Relaxed structures from a DFT study of these cases:
- N on O's site with added F near the interface of amorphous Al2O3 on amorphous InGaZnO4
- N on O's site near the interface of amorphous Al2O3 on amorphous InGaZnO4

They can include metastable forms and reference structures, such as a clean host or a free molecule. Learned potentials proposed many of the starting structures, and made any amorphous part.

A periodic cell (Al52Ga20In20NO157Zn20, charge +3, net moment 2 μB), relaxed in HSE06:
270
Lattice="11 0 0 0 11 0 0 0 25.6374" pbc="T T T"
O 7.569 9.476 0.243
O 0.245 9.914 0.246
Ga 8.299 3.755 0.288
In 2.601 3.971 0.486
Zn 6.902 0.244 0.634
O 5.671 7.209 0.606
Zn 3.527 0.551 0.651
Ga 5.696 5.334 1.041
In 9.399 9.073 1.048
O 8.986 5.326 1.062
In 10.953 6.14 1.126
In 3.572 7.53 1.068
O 1.389 7.715 1.125
O 5.853 3.254 1.16
O 3.846 5.404 1.328
O 3.083 2.22 1.635
O 9.094 2.679 1.593
Zn 0.001 2.907 1.602
O 3.329 9.841 1.615
O 0.417 0.975 1.733
Zn 1.452 9.644 1.817
O 0.918 4.497 2.195
O 5.831 0.3 2.347
Ga 5.788 2.13 2.538
O 9.653 7.54 2.533
O 8.814 10.565 2.508
O 6.397 5.615 2.838
Zn 8.454 5.807 2.895
Ga 10.38 0.312 3.063
O 4.309 7.737 3.08
Ga 2.852 2.031 3.424
Zn 8.843 2.883 3.476
O 0.407 9.739 3.5
In 4.287 9.914 3.469
O 7.143 2.115 3.796
O 1.066 6.745 3.763
O 4.6 2.713 3.871
Zn 4.975 4.727 3.901
Ga 1.353 4.902 3.963
Ga 10.735 7.996 3.962
In 7.381 10.938 4.088
O 2.954 0.397 4.213
O 9.331 4.556 4.243
Zn 2.887 7.157 4.254
In 6.047 7.369 4.257
O 1.68 3.035 4.377
O 10.116 1.455 4.487
O 6.02 9.431 4.475
O 3.221 5.221 4.59
O 7.909 6.933 5.021
Zn 1.617 10.194 4.996
O 2.982 8.857 5.154
Ga 5.758 2.465 5.428
O 6.169 4.277 5.492
Zn 0.126 2.961 5.624
O 8.654 10.081 5.577
O 10.631 8.165 5.773
O 6.655 0.973 5.914
O 0.849 4.9 5.897
In 8.275 5.029 5.915
O 5.135 6.883 6.13
In 2.789 4.021 6.326
In 9.796 0.527 6.448
O 4.198 2.36 6.602
In 8.644 8.223 6.583
Zn 0.286 6.549 6.682
O 0.867 10.753 6.727
In 3.901 8.296 6.912
Zn 2.762 0.914 7.048
O 9.785 2.581 7.05
O 1.544 2.52 7.163
Zn 5.708 5.375 7.244
O 4.306 10.374 7.344
O 9.39 6.312 7.36
In 6.458 10.77 7.508
O 1.75 7.669 7.607
O 7.444 4.397 7.745
O 7.095 8.829 7.932
Ga 0.85 9.284 7.859
O 4.021 4.553 7.996
O 8.47 0.42 8.134
In 8.087 2.528 8.461
Ga 4.447 2.573 8.508
O 6.105 1.728 8.661
In 0.246 3.016 8.733
O 10.189 9.102 8.671
Zn 8.555 5.501 8.978
O 4.197 8.27 9.011
O 3.326 1.095 9.08
Ga 3.933 10.189 9.21
O 2.01 9.743 9.331
O 5.945 6.022 9.356
O 9.429 3.784 9.608
Zn 2.273 7.638 9.575
O 10.952 1.177 9.67
In 6.255 8.046 9.683
Ga 4.378 5.191 9.77
O 1.653 3.942 9.941
In 9.393 10.905 9.943
Zn 1.65 0.473 10.105
O 4.434 3.381 10.247
O 8.432 7.064 10.199
Ga 10.062 7.962 10.153
O 5.574 10.217 10.207
O 0.562 6.986 10.438
Zn 6.199 1.145 10.544
O 8.115 1.471 10.614
O 3.3 6.359 10.744
Ga 2.813 2.976 11.093
O 9.791 9.41 11.342
In 9.265 2.864 11.614
In 1.16 5.335 11.561
O 2.148 1.389 11.701
O 3.404 9.271 11.923
Zn 7.97 6.404 11.983
Ga 4.076 7.468 12.024
O 5.916 7.719 12.033
O 5.244 1.284 12.195
O 10.957 3.735 12.238
Zn 4.927 10.395 12.3
O 2.767 4.238 12.395
O 8.238 4.594 12.4
O 5.573 4.76 12.47
O 10.107 1.208 12.907
Ga 0.96 1.273 13.102
Ga 9.825 9.031 13.162
O 8.339 7.85 13.253
Ga 2.26 9.101 13.404
N 5.481 4.055 13.457
O 0.532 8.279 13.471
Ga 5.934 2.076 13.624
O 3.192 7.264 13.57
O 0.708 5.609 13.685
Ga 6.627 8.334 13.748
O 7.691 2.409 13.918
O 6.149 10.113 13.941
Al 0.147 3.998 13.998
O 1.553 10.764 13.957
Al 8.068 4.162 14.075
Zn 3.476 4.392 14.055
O 1.162 2.608 14.327
Al 0.629 6.982 14.704
O 9.519 9.98 14.675
In 9.273 1.087 14.851
O 9.601 3.871 14.862
O 7.447 5.558 14.986
O 3.12 9.219 15.117
O 5.721 7.575 15.234
O 5.271 1.501 15.27
Al 3.602 7.498 15.391
O 4.075 5.704 15.468
O 10.169 7.226 15.639
Al 6.109 10.911 15.563
Al 1.99 10.447 15.722
O 3.112 3.478 15.811
Al 5.812 5.739 15.834
O 1.93 6.799 15.842
O 7.721 0.352 16.145
Al 1.375 2.514 16.127
Al 8.589 6.514 16.113
Al 9.85 8.973 16.137
O 0.719 4.268 16.233
O 2.305 1.043 16.316
Al 2.366 5.112 16.293
O 10.561 1.896 16.404
O 8.168 8.278 16.354
O 0.505 9.654 16.389
Al 4.603 2.732 16.452
O 5.808 4.06 16.615
Al 9.876 3.591 16.71
O 5.502 9.761 16.738
Al 6.504 8.247 16.934
O 8.106 2.771 17.214
O 8.918 5.114 17.163
O 6.692 6.387 17.318
O 3.962 7.671 17.333
Al 7.302 4.274 17.59
O 2.736 10.169 17.667
Al 7.862 1.12 17.754
Al 4.207 9.326 17.87
O 4.303 1.955 17.954
O 2.553 5.222 18.007
O 1.539 2.578 18.086
Al 0.995 9.574 18.107
Al 2.632 1.054 18.186
Al 2.76 6.909 18.436
O 10.303 3.489 18.528
O 10.174 9.077 18.506
O 6.463 0.512 18.638
O 1.377 7.949 18.607
O 9.324 0.771 18.687
Al 10.877 1.779 18.705
Al 1.13 4.3 18.707
O 6.703 8.488 18.697
O 0.877 0.207 18.832
O 0.084 5.736 18.866
Al 7.187 6.775 19.142
Al 9.43 5.043 19.236
O 7.447 4.729 19.291
O 8.923 6.83 19.297
Al 10.684 7.422 19.277
Al 5.12 1.49 19.506
O 4.545 9.343 19.641
Al 9.471 10.279 19.634
Al 6.367 9.954 19.817
O 3.355 0.859 19.888
O 3.467 6.754 20.03
O 5.946 6.375 20.34
O 1.839 4.257 20.397
O 0.442 1.911 20.462
O 5.989 2.796 20.454
O 7.992 10.161 20.491
Al 0.96 0.19 20.732
Al 6.138 4.614 20.799
Al 4.859 7.754 20.794
O 2.037 9.753 20.833
O 5.583 0.344 20.895
O 9.756 4.718 20.951
O 0.095 7.461 21
Al 3.737 10.426 20.975
Al 2.939 5.471 21.113
O 10.43 10.363 21.065
O 6.217 8.778 21.446
Al 1.274 2.993 21.513
O 4.368 4.552 21.643
Al 6.61 1.664 21.821
Al 0.051 5.782 21.833
Al 1.645 8.178 21.779
O 3.615 8.334 22.01
Al 7.597 9.627 22.134
O 8.262 2.356 22.249
O 1.82 6.307 22.187
O 7.176 4.86 22.298
Al 8.863 4.21 22.406
O 0.981 0.47 22.529
O 2.669 2.456 22.52
O 0.416 3.99 22.647
O 3.855 10.956 22.757
Al 4.136 3.346 22.917
Al 10.589 10.242 22.868
O 7.007 0.117 23.006
O 9.058 9.082 22.985
O 5.596 2.37 23.126
O 9.772 5.941 23.096
Al 2.447 0.848 23.309
O 0.753 8.866 23.273
O 5.032 6.506 23.521
Al 4.144 7.969 23.635
Al 6.566 5.789 23.689
Al 5.35 10.881 23.719
Al 9.275 7.469 23.76
Al 8.693 1.724 23.863
O 9.985 0.532 24.177
O 9.307 3.545 24.206
O 7.575 7.185 24.184
O 5.369 9.174 24.237
Al 0.092 3.928 24.338
O 4.068 3.496 24.678
O 2.83 8.079 24.773
O 2.121 0.515 24.962
Al 5.716 2.665 25.014
Al 1.038 8.409 25.007
O 6.682 4.639 25.083
O 5.19 0.831 25.229
O 7.495 1.972 25.173
O 1.01 5.122 25.224
O 10.267 7.666 25.225
Al 6.552 8.247 25.176
O 0.572 2.564 25.331
Al 0.419 0.743 25.491

A periodic cell (Al52Ga20In20NO157Zn20, charge +2, net moment 1 μB), relaxed in HSE06:
270
Lattice="11 0 0 0 11 0 0 0 25.6374" pbc="T T T"
O 7.573 9.465 0.228
O 0.249 9.903 0.241
Ga 8.3 3.743 0.305
In 2.589 3.94 0.498
Zn 6.911 0.228 0.646
O 5.689 7.198 0.641
Zn 3.535 0.53 0.651
In 9.399 9.063 1.046
Ga 5.688 5.312 1.056
O 8.996 5.303 1.091
In 10.96 6.121 1.132
In 3.572 7.509 1.057
O 1.387 7.703 1.12
O 5.844 3.214 1.178
O 3.838 5.386 1.31
O 3.074 2.187 1.642
O 9.074 2.652 1.608
Zn 10.98 2.877 1.607
O 3.332 9.818 1.605
O 0.402 0.95 1.738
Zn 1.456 9.635 1.815
O 0.927 4.452 2.179
O 5.827 0.268 2.345
O 9.654 7.524 2.515
O 8.806 10.551 2.498
Ga 5.796 2.092 2.563
O 6.384 5.556 2.848
Zn 8.46 5.786 2.929
Ga 10.372 0.281 3.081
O 4.299 7.698 3.063
Ga 2.843 1.987 3.429
Zn 8.836 2.832 3.498
O 0.408 9.71 3.49
In 4.278 9.871 3.468
O 1.056 6.687 3.707
O 7.142 2.053 3.836
O 4.594 2.65 3.892
Zn 4.979 4.662 3.932
Ga 10.75 7.959 3.934
Ga 1.34 4.85 3.958
In 7.375 10.892 4.115
O 2.936 0.346 4.207
Zn 2.876 7.092 4.213
In 6.035 7.31 4.236
O 9.349 4.502 4.25
O 1.665 2.989 4.378
O 6.026 9.366 4.436
O 10.118 1.428 4.504
O 3.211 5.165 4.58
O 7.916 6.855 4.961
Zn 1.601 10.145 5.014
O 2.948 8.788 5.114
Ga 5.726 2.394 5.476
O 6.171 4.203 5.501
O 8.722 10.058 5.52
Zn 0.113 2.926 5.633
O 10.631 8.099 5.735
O 0.843 4.88 5.889
In 8.3 4.971 5.928
O 6.579 0.873 5.952
O 5.104 6.813 6.095
In 2.767 3.992 6.337
In 9.779 0.505 6.49
In 8.649 8.184 6.505
O 4.167 2.35 6.636
Zn 0.277 6.523 6.702
O 0.856 10.717 6.732
In 3.873 8.241 6.872
Zn 2.745 0.894 7.036
O 9.734 2.58 7.051
O 1.512 2.503 7.178
Zn 5.705 5.318 7.218
O 4.195 10.331 7.26
O 9.383 6.278 7.358
O 1.721 7.654 7.63
In 6.399 10.731 7.615
O 7.438 4.385 7.739
O 7.072 8.741 7.764
Ga 0.858 9.293 7.921
O 4.004 4.54 8.011
O 8.428 0.403 8.149
In 8.038 2.518 8.507
Ga 4.388 2.579 8.58
O 6.059 1.802 8.719
In 0.161 2.996 8.734
O 10.175 9.112 8.667
Zn 8.524 5.489 8.999
O 4.193 8.218 8.967
O 3.333 1.048 9.066
Ga 3.908 10.134 9.13
O 5.98 5.984 9.34
O 2.014 9.705 9.395
O 10.987 1.085 9.516
Zn 2.249 7.549 9.586
In 6.302 8.018 9.561
O 9.357 3.76 9.671
Ga 4.384 5.218 9.755
O 5.713 10.196 9.787
O 1.47 4.011 9.95
In 9.398 10.925 9.967
Zn 1.69 0.504 10.1
O 8.399 7.117 10.165
Ga 10.032 8.001 10.157
O 4.285 3.441 10.326
O 0.492 6.967 10.437
Zn 6.16 0.996 10.548
O 8.064 1.426 10.612
O 3.378 6.395 10.745
Ga 2.639 3.146 11.164
O 9.841 9.442 11.355
In 0.705 5.265 11.583
O 2.08 1.482 11.681
In 9.031 2.823 11.77
Zn 7.951 6.53 12.002
Ga 4.173 7.524 11.962
O 6.004 7.742 12.025
O 3.427 9.275 11.979
O 5.192 1.16 12.164
O 10.812 3.543 12.355
O 8.258 4.737 12.391
O 2.364 4.364 12.473
Zn 4.715 10.456 12.732
O 10.04 1.013 12.878
Ga 0.877 1.277 13.057
O 8.388 7.984 13.248
Ga 9.842 9.187 13.21
Ga 2.195 9.083 13.386
Ga 5.82 2.156 13.527
N 5.121 3.937 13.498
O 3.388 7.117 13.533
O 0.522 8.286 13.493
O 7.633 2.459 13.648
Zn 3.537 5.083 13.699
O 0.204 5.656 13.665
Ga 6.682 8.366 13.776
O 1.62 10.787 13.895
O 6.09 4.71 13.974
O 6.158 10.121 14.02
Al 0.062 3.966 14.141
Al 7.957 4.271 14.066
O 1.008 2.495 14.374
Al 0.511 6.968 14.728
O 9.568 10.049 14.783
In 9.29 1.193 14.86
O 9.449 3.629 14.914
O 3.136 9.182 15.036
O 7.742 5.732 15.093
O 5.281 1.504 15.23
O 5.77 7.578 15.228
Al 3.65 7.48 15.406
O 4.126 5.723 15.563
Al 6.145 10.973 15.605
Al 5.93 5.697 15.659
O 1.951 6.732 15.662
Al 2.039 10.467 15.67
O 3.079 3.458 15.832
O 10.245 7.32 15.862
Al 1.431 2.532 16.118
O 0.673 4.283 16.068
O 7.743 0.469 16.152
Al 2.434 5.074 16.217
O 2.34 1.041 16.3
Al 8.672 6.605 16.303
Al 9.89 9.063 16.277
Al 4.613 2.78 16.377
O 8.19 8.369 16.438
O 0.594 9.695 16.378
O 10.593 1.881 16.558
O 5.877 4.063 16.575
O 5.532 9.774 16.741
Al 9.846 3.565 16.759
Al 6.513 8.236 16.926
O 8.123 2.827 17.332
O 8.986 5.128 17.268
O 6.738 6.382 17.324
O 3.932 7.708 17.32
Al 7.297 4.351 17.606
O 2.806 10.201 17.666
Al 7.884 1.164 17.789
O 4.37 1.981 17.906
O 2.495 5.251 17.948
Al 4.254 9.337 17.887
Al 2.696 1.097 18.146
O 1.593 2.611 18.067
Al 1.078 9.615 18.079
Al 2.755 6.911 18.416
O 10.188 9.122 18.427
O 6.489 0.511 18.647
Al 10.914 1.779 18.619
O 10.376 3.521 18.554
O 1.392 7.983 18.597
O 9.336 0.787 18.715
Al 1.151 4.306 18.733
O 6.645 8.479 18.71
O 0.915 0.217 18.823
O 0.125 5.767 18.929
Al 9.456 5.074 19.213
Al 7.183 6.78 19.155
O 7.435 4.784 19.323
O 8.936 6.881 19.26
Al 10.705 7.459 19.258
Al 5.157 1.53 19.474
Al 9.488 10.287 19.618
O 4.543 9.37 19.666
Al 6.376 9.965 19.822
O 3.398 0.918 19.858
O 3.478 6.746 20.001
O 0.466 1.918 20.43
O 1.881 4.246 20.401
O 5.955 6.406 20.386
O 6.009 2.821 20.459
O 8.011 10.124 20.479
Al 0.966 0.207 20.714
Al 6.156 4.638 20.814
Al 4.851 7.778 20.786
O 2.081 9.793 20.849
O 5.599 0.374 20.889
O 9.74 4.757 20.939
Al 3.765 10.51 20.948
O 0.096 7.518 20.989
O 10.451 10.351 21.048
Al 2.95 5.482 21.111
Al 1.278 2.989 21.505
O 6.199 8.81 21.469
O 4.378 4.572 21.666
Al 6.614 1.684 21.825
Al 0.035 5.815 21.797
Al 1.661 8.197 21.777
O 3.6 8.26 22.025
Al 7.605 9.629 22.133
O 1.795 6.302 22.16
O 8.275 2.358 22.253
O 7.191 4.857 22.321
Al 8.888 4.214 22.406
O 0.977 0.487 22.52
O 2.672 2.461 22.527
O 0.377 3.964 22.63
O 3.866 10.959 22.748
Al 4.14 3.354 22.928
Al 10.6 10.244 22.857
O 7.012 0.117 23.003
O 9.065 9.082 22.982
O 5.605 2.383 23.133
O 9.781 5.952 23.087
Al 2.449 0.846 23.305
O 0.766 8.877 23.272
O 5.038 6.476 23.601
Al 4.145 7.937 23.645
Al 6.579 5.768 23.718
Al 5.358 10.857 23.716
Al 9.277 7.47 23.761
Al 8.697 1.723 23.868
O 9.988 0.526 24.175
O 9.306 3.546 24.221
O 7.583 7.173 24.194
O 5.363 9.153 24.243
Al 0.096 3.913 24.332
O 4.066 3.472 24.692
O 2.826 8.064 24.772
O 2.125 0.504 24.957
Al 5.713 2.64 25.028
Al 1.036 8.4 25.006
O 6.69 4.622 25.114
O 5.194 0.809 25.223
O 7.497 1.956 25.177
O 1.01 5.108 25.216
O 10.271 7.657 25.221
Al 6.549 8.227 25.185
O 0.571 2.55 25.334
Al 0.422 0.728 25.493

A periodic cell (Al52Ga20In20NO157Zn20, charge +1), relaxed in HSE06:
270
Lattice="11 0 0 0 11 0 0 0 25.6374" pbc="T T T"
O 7.576 9.458 0.225
O 0.258 9.898 0.239
Ga 8.306 3.74 0.302
In 2.593 3.939 0.491
Zn 6.907 0.219 0.647
Zn 3.539 0.532 0.653
O 5.703 7.196 0.654
In 9.402 9.059 1.048
Ga 5.693 5.308 1.063
O 8.994 5.306 1.088
In 10.961 6.119 1.132
In 3.58 7.508 1.059
O 1.392 7.697 1.115
O 5.845 3.211 1.18
O 3.842 5.386 1.297
O 3.073 2.191 1.643
O 9.078 2.662 1.615
Zn 10.987 2.875 1.608
O 3.339 9.812 1.6
O 0.398 0.946 1.731
Zn 1.461 9.627 1.818
O 0.927 4.456 2.184
O 5.831 0.274 2.343
O 9.66 7.519 2.521
O 8.812 10.544 2.501
Ga 5.813 2.096 2.573
O 6.387 5.553 2.86
Zn 8.458 5.78 2.933
Ga 10.379 0.275 3.084
O 4.298 7.692 3.073
Ga 2.854 1.993 3.435
Zn 8.852 2.834 3.513
O 0.419 9.706 3.496
In 4.28 9.867 3.47
O 1.07 6.693 3.718
O 7.156 2.051 3.847
O 4.607 2.65 3.901
Ga 10.753 7.957 3.945
Zn 4.998 4.66 3.964
Ga 1.353 4.853 3.964
In 7.382 10.89 4.132
O 2.931 0.341 4.185
Zn 2.888 7.098 4.25
O 9.334 4.517 4.261
In 6.032 7.311 4.266
O 1.666 2.991 4.377
O 6.032 9.366 4.421
O 10.125 1.431 4.498
O 3.222 5.164 4.586
O 7.907 6.869 5.003
Zn 1.611 10.146 5.032
O 2.97 8.799 5.136
Ga 5.733 2.394 5.5
O 6.175 4.205 5.536
O 8.737 10.055 5.522
Zn 0.132 2.927 5.656
O 10.631 8.097 5.743
O 0.858 4.885 5.895
O 6.568 0.858 5.961
In 8.299 4.982 5.955
O 5.086 6.821 6.12
In 2.783 4.01 6.361
In 9.781 0.511 6.494
O 4.171 2.357 6.643
In 8.656 8.199 6.553
Zn 0.282 6.524 6.713
O 0.844 10.712 6.741
In 3.883 8.265 6.92
Zn 2.753 0.9 7.078
O 9.754 2.576 7.054
O 1.524 2.509 7.186
Zn 5.714 5.352 7.287
O 4.18 10.355 7.29
O 9.4 6.282 7.376
O 1.729 7.663 7.629
In 6.398 10.772 7.674
O 7.46 4.394 7.775
O 7.068 8.768 7.801
Ga 0.832 9.289 7.936
O 3.995 4.544 8.039
O 8.448 0.401 8.157
In 8.078 2.522 8.535
Ga 4.409 2.608 8.586
O 6.083 1.835 8.718
O 10.152 9.053 8.68
In 0.217 2.985 8.775
Zn 8.57 5.476 9.032
O 4.204 8.269 9.023
O 3.33 1.083 9.094
Ga 3.911 10.171 9.174
O 5.93 6.022 9.311
O 1.997 9.711 9.391
O 10.992 1.068 9.54
Zn 2.208 7.562 9.586
In 6.324 8.05 9.619
O 9.43 3.752 9.663
Ga 4.381 5.231 9.818
O 5.715 10.296 9.807
O 1.576 3.961 9.988
In 9.395 10.902 9.988
Zn 1.687 0.485 10.14
O 8.34 7.045 10.216
Ga 9.976 7.921 10.185
O 4.362 3.443 10.333
O 0.477 6.921 10.432
Zn 6.162 1.095 10.607
O 8.089 1.444 10.603
O 3.33 6.43 10.756
Ga 2.749 3.08 11.203
O 9.788 9.388 11.343
In 0.875 5.25 11.615
O 2.159 1.43 11.713
In 9.149 2.785 11.778
Ga 4.137 7.669 11.887
O 5.948 7.937 11.884
Zn 7.585 6.322 12.044
O 3.407 9.431 11.953
O 5.194 1.392 12.228
O 10.953 3.519 12.339
O 8.383 4.643 12.399
O 2.578 4.31 12.518
Zn 4.655 10.664 12.74
O 10.094 1.01 12.819
O 5.714 5.318 12.787
Ga 0.911 1.27 13.061
O 8.29 7.89 13.207
Ga 9.772 9.053 13.179
Ga 2.205 9.073 13.392
Zn 3.846 5.244 13.467
O 3.307 7.287 13.464
O 0.502 8.274 13.479
Ga 5.877 2.396 13.589
O 7.748 2.308 13.675
O 0.344 5.626 13.656
Ga 6.619 8.402 13.718
N 5.937 4.297 13.854
O 1.604 10.772 13.911
Al 7.945 4.177 14.035
O 6.102 10.154 13.984
Al 0.097 3.952 14.14
O 1.024 2.471 14.389
Al 0.531 6.961 14.716
O 9.523 10.013 14.7
In 9.278 1.158 14.809
O 9.479 3.649 14.896
O 7.677 5.657 15.04
O 3.126 9.206 15.073
O 5.306 1.56 15.223
O 5.739 7.547 15.166
Al 5.88 5.511 15.43
O 4.088 5.717 15.408
Al 3.658 7.5 15.374
Al 6.139 10.995 15.573
O 1.956 6.768 15.682
Al 1.999 10.456 15.674
O 10.192 7.291 15.777
O 3.08 3.432 15.853
O 7.746 0.44 16.15
Al 1.44 2.526 16.124
O 0.689 4.277 16.058
Al 2.445 5.066 16.135
Al 8.601 6.578 16.245
Al 9.846 9.035 16.183
O 2.32 1.018 16.317
Al 4.602 2.773 16.395
O 8.161 8.36 16.392
O 0.534 9.688 16.373
O 10.576 1.871 16.548
O 5.822 4.081 16.611
Al 9.828 3.557 16.732
O 5.523 9.773 16.704
Al 6.476 8.192 16.88
O 8.999 5.133 17.238
O 8.092 2.845 17.297
O 6.808 6.378 17.316
O 3.967 7.689 17.295
Al 7.283 4.401 17.573
O 2.776 10.174 17.682
Al 7.879 1.176 17.764
O 4.354 1.95 17.912
O 2.502 5.244 17.887
Al 4.247 9.335 17.852
O 1.583 2.596 18.07
Al 1.036 9.597 18.075
Al 2.679 1.074 18.15
Al 2.755 6.899 18.366
O 10.367 3.518 18.532
O 10.19 9.107 18.475
O 6.489 0.516 18.64
Al 10.902 1.778 18.604
O 1.39 7.965 18.577
O 9.321 0.798 18.716
Al 1.158 4.308 18.688
O 6.638 8.481 18.678
O 0.895 0.207 18.824
O 0.131 5.758 18.935
Al 7.197 6.791 19.127
Al 9.456 5.062 19.198
O 7.446 4.769 19.312
O 8.943 6.868 19.288
Al 10.702 7.452 19.261
Al 5.151 1.521 19.47
O 4.541 9.369 19.644
Al 9.486 10.296 19.617
Al 6.376 9.963 19.788
O 3.38 0.91 19.869
O 3.478 6.741 19.961
O 0.462 1.915 20.43
O 1.895 4.239 20.368
O 5.962 6.403 20.359
O 6.002 2.815 20.458
O 8.004 10.12 20.469
Al 0.963 0.204 20.711
Al 4.852 7.775 20.746
Al 6.171 4.638 20.786
O 5.594 0.367 20.881
O 9.746 4.738 20.932
O 2.075 9.782 20.854
Al 3.763 10.497 20.938
O 0.097 7.512 20.993
Al 2.957 5.48 21.077
O 10.44 10.365 21.057
Al 1.292 2.992 21.48
O 6.194 8.8 21.456
O 4.383 4.579 21.656
Al 6.609 1.677 21.816
Al 0.04 5.804 21.781
Al 1.662 8.185 21.767
O 3.608 8.238 22.009
O 1.804 6.29 22.139
Al 7.6 9.62 22.116
O 8.272 2.351 22.25
O 7.193 4.855 22.311
Al 8.886 4.206 22.393
O 0.982 0.477 22.524
O 2.682 2.456 22.514
O 0.401 3.962 22.621
O 3.867 10.945 22.745
Al 4.146 3.357 22.916
Al 10.601 10.239 22.854
O 7.01 0.108 22.996
O 9.06 9.075 22.977
O 5.608 2.381 23.13
O 9.791 5.945 23.08
Al 2.455 0.844 23.297
O 0.764 8.865 23.27
O 5.043 6.466 23.627
Al 4.149 7.927 23.633
Al 6.584 5.758 23.714
Al 5.36 10.847 23.71
Al 9.283 7.464 23.752
Al 8.698 1.717 23.863
O 9.989 0.521 24.176
O 9.312 3.541 24.212
O 7.59 7.161 24.192
O 5.368 9.143 24.238
Al 0.102 3.911 24.319
O 4.067 3.467 24.685
O 2.833 8.06 24.767
O 2.132 0.51 24.954
Al 5.716 2.637 25.023
Al 1.042 8.395 25.002
O 6.695 4.613 25.113
O 5.197 0.802 25.218
O 7.502 1.953 25.176
O 1.011 5.105 25.215
O 10.272 7.654 25.22
Al 6.553 8.215 25.18
O 0.571 2.55 25.331
Al 0.426 0.725 25.488
